Relaxed crystal structures

Sc6N5H (C2/m), relaxed in r2SCAN:
{"group": "C2/m", "cell": {"a": 5.53, "b": 9.561, "c": 5.527, "beta": 109.56}, "sites": [["Sc", "4i", 0.2359, 0, 0.7651], ["Sc", "8j", 0.2372, 0.1765, 0.2435], ["N", "2a", 0, 0, 0], ["N", "4g", 0, 0.3343, 0], ["N", "4h", 0, 0.1668, 0.5], ["H", "2d", 0, 0.5, 0.5]]}

Sc8ZrN6 (C2/m), relaxed in r2SCAN:
{"group": "C2/m", "cell": {"a": 10.717, "b": 3.213, "c": 13.608, "beta": 115.2}, "sites": [["Zr", "2a", 0, 0, 0], ["Sc", "4i", 0.0108, 0, 0.332], ["Sc", "4i", 0.3311, 0, 0.1055], ["Sc", "4i", 0.3242, 0, 0.4449], ["Sc", "4i", 0.3459, 0, 0.7828], ["N", "4i", 0.0002, 0, 0.1684], ["N", "4i", 0.3337, 0, 0.6113], ["N", "4i", 0.3323, 0, 0.944]]}

Sc8ZrN6 (R-3), relaxed in LDA:
{"group": "R-3", "cell": {"a": 5.484, "c": 23.351}, "sites": [["Sc", "6c", 0, 0, 0.3334], ["Sc", "18f", 0.0002, 0.3358, 0.895], ["Zr", "3a", 0, 0, 0], ["N", "18f", 0.0001, 0.3342, 0.0569]]}

Sc6Zr2O (C2/m), relaxed in r2SCAN:
{"group": "C2/m", "cell": {"a": 11.775, "b": 3.207, "c": 10.168, "beta": 90.94}, "sites": [["Sc", "4i", 0.1676, 0, 0.1257], ["Sc", "4i", 0.4378, 0, 0.6221], ["Sc", "4i", 0.4341, 0, 0.1256], ["Zr", "4i", 0.1765, 0, 0.6227], ["O", "2a", 0, 0, 0]]}

Sc6Zr2O (P-3m1), relaxed in r2SCAN:
{"group": "P-3m1", "cell": {"a": 6.557, "c": 5.187}, "sites": [["Sc", "6i", 0.1629, 0.8371, 0.2419], ["Zr", "2d", "1/3", "2/3", 0.7362], ["O", "1a", 0, 0, 0]]}
